Relaxed structures from a DFT study of Mn substituting for Sc at the Σ3 (112)[1-10] symmetric tilt grain boundary in L12 Al3Sc

They can include metastable forms and reference structures, such as a clean host or a free molecule. Learned potentials proposed many of the starting structures, and made any amorphous part.

A periodic cell (Al180MnSc59, net moment 3.5 μB), relaxed in r2SCAN with the first 40 atoms held:
240
Lattice="11.5587 7.0782 0 -11.5587 7.0782 0 0 0 25.6101" pbc="T T T"
Sc 0 2.244 0.125
Sc 0 9.322 0.125
Al -7.167 4.613 0.354
Al -4.392 4.613 0.354
Al 4.392 4.613 0.354
Al 7.167 4.613 0.354
Al -1.486 4.699 0.416
Al 1.485 4.699 0.416
Al -1.486 11.777 0.416
Al 1.485 11.777 0.416
Sc -2.957 2.21 0.86
Sc 2.957 2.21 0.86
Al -5.78 9.195 0.866
Al 5.779 9.195 0.866
Sc -2.957 9.288 0.86
Sc 2.957 9.288 0.86
Al -10.169 7.025 1.826
Al -1.39 7.025 1.826
Al 1.39 7.025 1.826
Al 10.169 7.025 1.826
Al -7.186 6.944 1.862
Al -4.374 6.944 1.862
Al 4.373 6.943 1.862
Al 7.185 6.943 1.862
Al -5.78 4.835 23.697
Sc -2.883 4.805 23.654
Sc 2.883 4.805 23.654
Al 5.779 4.835 23.697
Sc -2.883 11.883 23.654
Sc 2.883 11.883 23.654
Al 0 4.733 23.753
Al 0 11.811 23.753
Al -9.997 7.127 24.718
Al -1.562 7.127 24.718
Al 1.562 7.127 24.718
Al 9.997 7.127 24.718
Al -7.208 7.172 24.718
Al -4.351 7.172 24.718
Al 4.351 7.172 24.718
Al 7.208 7.172 24.718
Al -2.899 4.576 2.748
Al 2.902 4.574 2.746
Al -2.899 11.653 2.747
Al 2.902 11.654 2.748
Sc -5.779 4.567 2.783
Sc 0.001 4.62 2.783
Sc 5.78 4.565 2.781
Sc 0.001 11.697 2.783
Al -1.421 2.223 3.412
Al 1.424 2.224 3.413
Al -1.423 9.3 3.412
Al 1.423 9.303 3.413
Al -7.221 9.282 3.476
Al -4.335 9.283 3.477
Al 4.336 9.283 3.472
Al 7.225 9.284 3.473
Sc -8.672 6.972 4.364
Al -5.779 6.967 4.363
Sc -2.884 6.973 4.365
Al 0 6.989 4.355
Sc 2.884 6.971 4.36
Al 5.78 6.968 4.357
Sc 8.678 6.972 4.361
Al 0.004 14.066 4.355
Al -7.222 4.621 5.238
Al -4.331 4.621 5.236
Al -1.443 4.629 5.23
Al 1.447 4.627 5.226
Al 4.336 4.617 5.232
Al 7.228 4.617 5.231
Al -1.442 11.706 5.228
Al 1.448 11.706 5.229
Al -2.878 2.263 5.991
Sc 0.004 2.264 5.984
Al 2.886 2.26 6
Sc -5.777 9.322 6.013
Al -2.882 9.337 6
Sc -0.002 9.343 5.984
Al 2.882 9.342 5.992
Sc 5.781 9.325 6.001
Al -10.112 6.978 6.88
Al -7.227 6.965 6.877
Al -4.328 6.965 6.877
Al -1.442 6.979 6.88
Al 1.438 6.977 6.873
Al 4.328 6.965 6.86
Al 7.234 6.966 6.86
Al 10.125 6.978 6.874
Al -5.777 4.606 7.767
Sc -2.891 4.622 7.776
Al 0.002 4.628 7.755
Sc 2.895 4.621 7.762
Al 5.782 4.604 7.758
Sc -2.89 11.7 7.762
Al 0.003 11.706 7.755
Sc 2.897 11.701 7.776
Al -1.425 2.255 8.486
Al 1.443 2.259 8.5
Al -7.227 9.316 8.498
Al -4.328 9.315 8.5
Al -1.438 9.336 8.499
Al 1.431 9.335 8.487
Al 4.33 9.312 8.474
Al 7.232 9.312 8.475
Sc 5.781 6.968 9.332
Al -8.649 6.974 9.404
Sc -5.778 6.971 9.368
Al -2.905 6.974 9.405
Sc -0.003 6.992 9.412
Al 2.903 6.968 9.384
Al 8.661 6.968 9.384
Sc 0.008 14.07 9.412
Al -1.489 4.706 10.377
Al 1.504 4.707 10.38
Al -1.498 11.785 10.379
Al 1.497 11.784 10.378
Al -7.197 4.683 10.512
Al -4.354 4.685 10.513
Al 4.366 4.68 10.454
Al 7.199 4.681 10.452
Sc -2.88 2.289 10.854
Sc 2.902 2.296 10.896
Al 5.781 9.336 10.893
Sc -2.896 9.375 10.893
Sc 2.885 9.367 10.854
Al 0.009 2.354 10.958
Al -5.777 9.35 10.955
Al -0.004 9.433 10.958
Al -9.993 7.039 11.925
Al -1.563 7.038 11.924
Al 1.551 7.045 11.912
Al 4.349 7.004 11.905
Al 7.213 7.003 11.903
Al 10.012 7.044 11.912
Al -7.199 7.013 11.958
Al -4.355 7.013 11.957
Sc 0.004 4.826 12.924
Sc 0.002 11.904 12.924
Al -1.485 2.38 13.227
Al -1.482 9.448 13.249
Al 1.491 9.458 13.229
Al 4.394 9.546 13.165
Al 7.169 9.546 13.165
Al 1.487 2.372 13.251
Al -7.117 9.575 13.27
Al -4.437 9.575 13.268
Sc 2.945 4.878 13.622
Al 5.78 4.953 13.643
Sc -2.942 11.957 13.621
Sc -2.955 4.869 13.669
Al -5.779 4.969 13.684
Sc 2.957 11.947 13.67
Al -10.176 7.123 14.636
Al -1.379 7.124 14.636
Al 1.399 7.123 14.629
Al 10.163 7.124 14.629
Al -7.173 7.225 14.699
Al -4.384 7.226 14.698
Al 4.378 7.19 14.654
Al 7.184 7.19 14.653
Sc -0.003 2.445 15.592
Al -2.904 2.495 15.553
Al 2.945 2.481 15.556
Mn -5.779 9.466 15.635
Sc 0.003 9.523 15.592
Al -2.945 9.562 15.554
Al 2.905 9.572 15.555
Sc 5.78 9.572 15.588
Al -1.42 4.84 16.213
Al 1.444 4.832 16.197
Al 4.383 4.787 16.21
Al 7.178 4.787 16.21
Al -1.442 11.908 16.199
Al 1.422 11.919 16.214
Al -7.219 4.869 16.277
Al -4.338 4.87 16.276
Al -5.779 7.203 17.143
Al 5.78 7.155 17.14
Sc 8.665 7.163 17.15
Al -0.008 0.082 17.157
Sc -8.69 7.162 17.172
Sc -2.869 7.164 17.171
Al 0.009 7.16 17.157
Sc 2.895 7.161 17.151
Al -1.449 2.442 18.027
Al 1.455 2.44 18.022
Al -7.2 9.526 17.981
Al -4.361 9.527 17.98
Al -1.456 9.519 18.02
Al 1.448 9.518 18.028
Al 4.332 9.529 18.031
Al 7.226 9.529 18.032
Sc -5.78 4.832 18.802
Al -2.88 4.807 18.79
Sc 0.014 4.804 18.769
Al 2.895 4.796 18.769
Sc 5.779 4.833 18.799
Al -2.896 11.874 18.768
Sc -0.012 11.882 18.769
Al 2.88 11.886 18.789
Al -10.124 7.179 19.673
Al -7.228 7.199 19.652
Al -4.33 7.199 19.651
Al -1.435 7.179 19.673
Al 1.444 7.176 19.668
Al 4.329 7.187 19.654
Al 7.229 7.187 19.654
Al 10.114 7.178 19.668
Al -0.001 2.451 20.549
Al 0 9.529 20.549
Al -5.78 9.555 20.524
Sc -2.897 2.459 20.566
Sc 2.894 2.46 20.56
Sc -2.895 9.538 20.559
Sc 2.896 9.537 20.566
Al 5.778 9.556 20.553
Al -1.43 4.825 21.282
Al 1.434 4.826 21.279
Al 4.33 4.846 21.273
Al 7.229 4.846 21.271
Al -7.228 4.852 21.277
Al -4.33 4.852 21.275
Al -1.435 11.903 21.28
Al 1.429 11.904 21.281
Sc -5.779 7.208 22.128
Sc 5.78 7.199 22.134
Sc -0.001 0.093 22.209
Al -8.656 7.2 22.189
Al -2.903 7.2 22.187
Sc 0 7.171 22.209
Al 2.904 7.196 22.186
Al 8.655 7.197 22.184
Al -1.493 2.381 23.174
Al 1.492 2.382 23.176
Al -1.493 9.46 23.175
Al 1.492 9.46 23.175
Al -7.201 9.493 23.284
Al -4.36 9.494 23.282
Al 4.359 9.492 23.278
Al 7.198 9.493 23.279

A periodic cell (Al180MnSc59, net moment 3.3 μB), relaxed in r2SCAN with the first 40 atoms held:
240
Lattice="11.5587 7.0782 0 -11.5587 7.0782 0 0 0 25.6101" pbc="T T T"
Sc 0 2.244 0.125
Sc 0 9.322 0.125
Al -7.167 4.613 0.354
Al -4.392 4.613 0.354
Al 4.392 4.613 0.354
Al 7.167 4.613 0.354
Al -1.486 4.699 0.416
Al 1.485 4.699 0.416
Al -1.486 11.777 0.416
Al 1.485 11.777 0.416
Sc -2.957 2.21 0.86
Sc 2.957 2.21 0.86
Al -5.78 9.195 0.866
Al 5.779 9.195 0.866
Sc -2.957 9.288 0.86
Sc 2.957 9.288 0.86
Al -10.169 7.025 1.826
Al -1.39 7.025 1.826
Al 1.39 7.025 1.826
Al 10.169 7.025 1.826
Al -7.186 6.944 1.862
Al -4.374 6.944 1.862
Al 4.373 6.943 1.862
Al 7.185 6.943 1.862
Al -5.78 4.835 23.697
Sc -2.883 4.805 23.654
Sc 2.883 4.805 23.654
Al 5.779 4.835 23.697
Sc -2.883 11.883 23.654
Sc 2.883 11.883 23.654
Al 0 4.733 23.753
Al 0 11.811 23.753
Al -9.997 7.127 24.718
Al -1.562 7.127 24.718
Al 1.562 7.127 24.718
Al 9.997 7.127 24.718
Al -7.208 7.172 24.718
Al -4.351 7.172 24.718
Al 4.351 7.172 24.718
Al 7.208 7.172 24.718
Al -2.9 4.572 2.747
Al 2.903 4.574 2.747
Al 2.902 11.649 2.745
Al -2.9 11.653 2.748
Sc -5.779 4.562 2.781
Sc 0.002 4.617 2.781
Sc 5.78 4.57 2.793
Sc 0 11.695 2.781
Al -1.423 2.218 3.41
Al 1.422 2.221 3.411
Al -1.421 9.297 3.41
Al 1.424 9.298 3.411
Al -7.221 9.28 3.471
Al -4.336 9.282 3.473
Al 4.335 9.277 3.473
Al 7.225 9.278 3.475
Sc -8.671 6.967 4.359
Al -5.779 6.963 4.356
Sc -2.885 6.968 4.36
Al 0.002 6.983 4.354
Sc 2.889 6.966 4.365
Al 5.78 6.962 4.374
Sc 8.672 6.967 4.366
Al 0.001 14.06 4.354
Al -7.223 4.614 5.234
Al -4.331 4.614 5.233
Al -1.444 4.622 5.226
Al 1.446 4.623 5.225
Al 4.341 4.622 5.248
Al 7.222 4.622 5.247
Al -1.442 11.701 5.226
Al 1.448 11.699 5.225
Al -2.89 2.25 5.999
Sc -0.009 2.252 5.981
Al 2.884 2.254 5.991
Sc -5.778 9.323 6.003
Al -2.881 9.332 5.989
Sc 0.011 9.331 5.982
Al 2.894 9.329 5.999
Sc 5.781 9.329 5.985
Al 4.365 6.949 6.914
Al 7.196 6.949 6.914
Al -10.117 6.965 6.869
Al -7.23 6.954 6.863
Al -4.326 6.954 6.863
Al -1.438 6.967 6.869
Al 1.455 6.965 6.877
Al 10.108 6.966 6.877
Al -0.001 4.62 7.748
Al 0.004 11.697 7.748
Al -5.778 4.576 7.767
Sc -2.897 4.604 7.77
Sc 2.883 4.6 7.756
Al 5.781 4.638 7.81
Sc -2.879 11.679 7.755
Sc 2.9 11.682 7.77
Al -1.44 2.237 8.475
Al 1.435 2.241 8.476
Al -7.227 9.303 8.467
Al -4.329 9.303 8.469
Al -1.432 9.318 8.474
Al 1.443 9.317 8.476
Al 4.357 9.252 8.482
Al 7.203 9.251 8.484
Sc -5.778 6.947 9.338
Mn 5.78 6.893 9.352
Al -8.653 6.957 9.382
Al -2.903 6.958 9.382
Sc 0.009 6.984 9.402
Al 2.97 6.953 9.388
Al 8.592 6.955 9.389
Sc -0.006 14.061 9.402
Al -1.495 4.705 10.366
Al 1.51 4.709 10.366
Al -1.506 11.789 10.366
Al 1.5 11.783 10.366
Al -7.19 4.651 10.493
Al -4.364 4.653 10.493
Al 4.383 4.692 10.453
Al 7.179 4.692 10.452
Sc -2.863 2.291 10.846
Sc 2.889 2.286 10.844
Sc -2.885 9.366 10.842
Sc 2.867 9.368 10.847
Al 0.006 2.348 10.938
Al 5.78 9.212 10.851
Al -5.778 9.347 10.884
Al -0.003 9.427 10.938
Al -9.994 7.032 11.904
Al -7.206 6.989 11.91
Al -4.35 6.988 11.908
Al -1.564 7.03 11.904
Al 1.577 7.035 11.899
Al 4.369 6.989 11.881
Al 7.191 6.989 11.878
Al 9.985 7.033 11.898
Sc 0.01 4.831 12.901
Sc -0.006 11.91 12.901
Al 4.399 9.527 13.137
Al 7.162 9.527 13.136
Al -1.477 2.376 13.214
Al 1.488 2.375 13.215
Al -7.165 9.53 13.156
Al -4.391 9.529 13.156
Al -1.484 9.452 13.213
Al 1.481 9.455 13.216
Sc -2.959 4.854 13.645
Sc 2.966 4.866 13.634
Al -5.779 4.952 13.646
Al 5.78 4.975 13.62
Sc -2.965 11.946 13.632
Sc 2.959 11.931 13.646
Al -10.175 7.121 14.618
Al -1.382 7.122 14.617
Al 1.399 7.127 14.619
Al 10.162 7.128 14.618
Al -7.185 7.205 14.654
Al -4.371 7.205 14.654
Al 4.378 7.211 14.658
Al 7.184 7.211 14.657
Al -2.901 2.498 15.539
Al 2.901 2.505 15.541
Al -2.901 9.584 15.54
Al 2.901 9.576 15.541
Sc -0.001 2.455 15.578
Sc 0.001 9.534 15.577
Sc -5.779 9.592 15.575
Sc 5.78 9.59 15.566
Al -1.424 4.85 16.206
Al 1.424 4.856 16.2
Al -1.423 11.933 16.201
Al 1.425 11.929 16.206
Al -7.224 4.869 16.264
Al -4.334 4.87 16.263
Al 4.333 4.875 16.263
Al 7.227 4.876 16.262
Al -0.001 0.091 17.148
Al -5.779 7.191 17.149
Al 0 7.169 17.148
Sc -8.675 7.185 17.151
Sc -2.883 7.187 17.15
Sc 2.883 7.187 17.158
Al 5.78 7.195 17.152
Sc 8.675 7.188 17.157
Al -1.446 2.455 18.02
Al 1.444 2.452 18.021
Al -7.227 9.543 18.024
Al -4.333 9.543 18.025
Al -1.446 9.533 18.02
Al 1.445 9.533 18.022
Al 4.331 9.544 18.024
Al 7.226 9.544 18.025
Sc -5.78 4.84 18.795
Al -2.881 4.822 18.786
Sc 0.001 4.818 18.775
Al 2.882 4.822 18.784
Sc 5.779 4.839 18.795
Al -2.882 11.899 18.784
Sc 0 11.897 18.775
Al 2.881 11.901 18.786
Al -10.12 7.188 19.669
Al -7.232 7.201 19.659
Al -4.326 7.201 19.658
Al -1.44 7.188 19.668
Al 1.439 7.187 19.669
Al 4.327 7.201 19.659
Al 7.231 7.202 19.659
Al 10.119 7.189 19.669
Al -0.001 2.459 20.549
Al 0 9.538 20.549
Al 5.779 9.566 20.549
Sc -2.894 2.469 20.565
Sc 2.892 2.469 20.563
Sc -2.894 9.547 20.563
Sc 2.893 9.546 20.566
Al -5.78 9.565 20.55
Al -1.433 4.834 21.281
Al 1.431 4.834 21.281
Al -7.229 4.859 21.274
Al -4.329 4.859 21.272
Al 4.33 4.858 21.274
Al 7.23 4.858 21.272
Al -1.432 11.911 21.281
Al 1.432 11.913 21.281
Sc -5.779 7.208 22.138
Sc 5.78 7.208 22.137
Sc -0.001 0.097 22.208
Al -8.656 7.202 22.186
Al -2.902 7.202 22.186
Sc 0.001 7.175 22.207
Al 2.903 7.202 22.187
Al 8.655 7.202 22.187
Al -1.494 2.383 23.176
Al 1.493 2.383 23.176
Al -1.494 9.461 23.175
Al 1.492 9.461 23.176
Al -7.2 9.494 23.282
Al -4.36 9.496 23.281
Al 4.358 9.494 23.286
Al 7.199 9.495 23.285

A periodic cell (Al180MnSc59, net moment 3.4 μB), relaxed in r2SCAN with the first 40 atoms held:
240
Lattice="11.5587 7.0782 0 -11.5587 7.0782 0 0 0 25.6101" pbc="T T T"
Sc 0 2.244 0.125
Sc 0 9.322 0.125
Al -7.167 4.613 0.354
Al -4.392 4.613 0.354
Al 4.392 4.613 0.354
Al 7.167 4.613 0.354
Al -1.486 4.699 0.416
Al 1.485 4.699 0.416
Al -1.486 11.777 0.416
Al 1.485 11.777 0.416
Sc -2.957 2.21 0.86
Sc 2.957 2.21 0.86
Al -5.78 9.195 0.866
Al 5.779 9.195 0.866
Sc -2.957 9.288 0.86
Sc 2.957 9.288 0.86
Al -10.169 7.025 1.826
Al -1.39 7.025 1.826
Al 1.39 7.025 1.826
Al 10.169 7.025 1.826
Al -7.186 6.944 1.862
Al -4.374 6.944 1.862
Al 4.373 6.943 1.862
Al 7.185 6.943 1.862
Al -5.78 4.835 23.697
Sc -2.883 4.805 23.654
Sc 2.883 4.805 23.654
Al 5.779 4.835 23.697
Sc -2.883 11.883 23.654
Sc 2.883 11.883 23.654
Al 0 4.733 23.753
Al 0 11.811 23.753
Al -9.997 7.127 24.718
Al -1.562 7.127 24.718
Al 1.562 7.127 24.718
Al 9.997 7.127 24.718
Al -7.208 7.172 24.718
Al -4.351 7.172 24.718
Al 4.351 7.172 24.718
Al 7.208 7.172 24.718
Al -2.899 4.571 2.747
Al 2.901 4.571 2.745
Al -2.899 11.65 2.743
Al 2.903 11.65 2.745
Sc -5.778 4.562 2.779
Sc 0.001 4.616 2.78
Sc 5.779 4.562 2.778
Sc 0.003 11.694 2.779
Al -1.422 2.219 3.409
Al 1.423 2.221 3.412
Al -1.421 9.297 3.409
Al 1.426 9.298 3.411
Al -7.223 9.278 3.471
Al -4.335 9.279 3.471
Al 4.337 9.277 3.472
Al 7.224 9.28 3.472
Sc -8.673 6.965 4.36
Al -5.779 6.96 4.356
Sc -2.882 6.966 4.36
Al 0.002 6.981 4.353
Sc 2.885 6.965 4.36
Al 5.78 6.962 4.355
Sc 8.677 6.966 4.356
Al 0.003 14.061 4.352
Al -7.221 4.612 5.233
Al -4.33 4.61 5.231
Al -1.443 4.621 5.227
Al 1.444 4.622 5.226
Al 4.332 4.609 5.227
Al 7.226 4.61 5.223
Al -1.439 11.699 5.218
Al 1.451 11.697 5.222
Al -2.879 2.253 5.989
Sc 0.002 2.257 5.98
Al 2.883 2.253 5.992
Sc -5.778 9.313 5.998
Al -2.878 9.329 5.985
Sc 0.004 9.334 5.976
Al 2.884 9.332 5.992
Sc 5.781 9.315 6.003
Al -10.116 6.965 6.873
Al -7.228 6.953 6.865
Al -4.326 6.951 6.864
Al -1.436 6.964 6.874
Al 1.44 6.966 6.875
Al 4.329 6.951 6.863
Al 7.232 6.956 6.855
Al 10.125 6.97 6.864
Al 5.782 4.591 7.743
Sc -2.888 11.687 7.735
Al 0.007 11.696 7.745
Al -5.777 4.591 7.761
Sc -2.892 4.607 7.772
Al 0 4.618 7.757
Sc 2.893 4.609 7.767
Sc 2.9 11.687 7.769
Al -1.43 2.241 8.483
Al 1.437 2.243 8.485
Al -7.223 9.302 8.477
Al -4.326 9.3 8.467
Al -1.426 9.324 8.474
Al 1.433 9.326 8.485
Al 4.329 9.296 8.477
Al 7.229 9.293 8.476
Sc 5.783 6.944 9.342
Sc -5.773 6.956 9.347
Al 8.66 6.944 9.374
Al -8.651 6.955 9.392
Al -2.9 6.955 9.392
Sc -0.001 6.987 9.418
Al 2.904 6.955 9.39
Sc 0.003 14.059 9.41
Al -1.46 11.758 10.297
Al 7.194 4.643 10.36
Al -1.499 4.697 10.393
Al 1.492 4.693 10.38
Al 1.5 11.775 10.39
Al -7.194 4.663 10.491
Al -4.355 4.665 10.507
Al 4.356 4.663 10.493
Sc -2.877 9.367 10.842
Sc -2.888 2.254 10.852
Sc 2.894 2.275 10.859
Al -5.758 9.338 10.904
Al 5.778 9.322 10.898
Sc 2.88 9.353 10.857
Al -0.001 2.347 10.951
Al -0.013 9.435 10.967
Al 7.213 6.942 11.922
Al -10.001 7.029 11.921
Al -7.202 6.99 11.924
Al -4.346 7.003 11.92
Al -1.557 7.045 11.921
Al 1.562 7.035 11.923
Al 4.36 6.983 11.924
Al 9.978 7.013 11.909
Sc 0.002 4.836 12.941
Sc -0.064 11.924 12.947
Al -1.488 2.361 13.22
Al 1.488 2.377 13.226
Al -1.538 9.527 13.247
Al 1.472 9.471 13.23
Al 4.394 9.54 13.166
Al 7.172 9.516 13.164
Al -7.133 9.555 13.163
Al -4.342 9.66 13.176
Sc -2.963 4.873 13.661
Sc 2.983 4.872 13.66
Al -5.78 4.961 13.666
Al 5.85 4.977 13.692
Sc 2.952 11.947 13.656
Mn -3.001 12.013 13.709
Al -10.202 7.119 14.624
Al -1.397 7.145 14.628
Al 1.392 7.133 14.631
Al 10.129 7.096 14.61
Al -7.184 7.216 14.662
Al -4.362 7.24 14.651
Al 4.407 7.209 14.665
Al 7.227 7.193 14.668
Al -2.898 2.504 15.549
Al 2.907 2.514 15.549
Sc 0.001 2.46 15.585
Sc 0.009 9.522 15.6
Sc -5.783 9.585 15.6
Al -2.901 9.606 15.563
Al 2.904 9.585 15.551
Sc 5.784 9.592 15.587
Al -1.418 4.859 16.205
Al 1.428 4.86 16.21
Al -1.439 11.927 16.155
Al 1.408 11.932 16.199
Al -7.225 4.877 16.271
Al -4.338 4.881 16.268
Al 4.355 4.878 16.277
Al 7.251 4.876 16.254
Al -0.007 0.086 17.143
Sc -8.684 7.189 17.15
Al -5.779 7.192 17.155
Sc -2.884 7.186 17.165
Al 0.001 7.167 17.156
Sc 2.895 7.187 17.155
Al 5.792 7.19 17.157
Sc 8.68 7.199 17.182
Al -1.441 2.458 18.026
Al 1.447 2.456 18.027
Al -7.228 9.546 18.037
Al -4.334 9.542 18.037
Al -1.443 9.531 18.028
Al 1.447 9.532 18.03
Al 4.332 9.545 18.032
Al 7.226 9.547 18.035
Sc -5.778 4.842 18.8
Al -2.881 4.822 18.792
Sc 0 4.82 18.778
Al 2.883 4.826 18.791
Sc 5.782 4.84 18.806
Al -2.879 11.899 18.783
Sc 0.001 11.896 18.775
Al 2.881 11.905 18.789
Al -10.119 7.188 19.671
Al -7.233 7.202 19.663
Al -4.327 7.202 19.667
Al -1.437 7.189 19.676
Al 1.441 7.187 19.674
Al 4.327 7.203 19.665
Al 7.231 7.201 19.667
Al 10.124 7.187 19.674
Sc -2.892 2.467 20.567
Al 0.003 2.46 20.554
Sc 2.895 2.471 20.57
Sc -2.892 9.548 20.561
Al 0.001 9.537 20.555
Sc 2.892 9.549 20.569
Al -5.779 9.565 20.56
Al 5.779 9.566 20.558
Al -1.431 4.833 21.284
Al 1.433 4.836 21.283
Al -7.23 4.86 21.276
Al -4.328 4.859 21.275
Al 4.33 4.86 21.279
Al 7.231 4.858 21.276
Al -1.43 11.91 21.283
Al 1.432 11.913 21.282
Sc -5.78 7.206 22.142
Sc 5.78 7.207 22.14
Sc 0 0.097 22.209
Al -8.656 7.202 22.188
Al -2.902 7.203 22.187
Sc 0.001 7.174 22.213
Al 2.904 7.203 22.189
Al 8.656 7.202 22.189
Al -1.494 2.383 23.178
Al 1.493 2.383 23.178
Al -1.493 9.462 23.175
Al 1.492 9.462 23.177
Al -7.2 9.494 23.287
Al -4.36 9.495 23.283
Al 4.358 9.494 23.289
Al 7.198 9.495 23.286
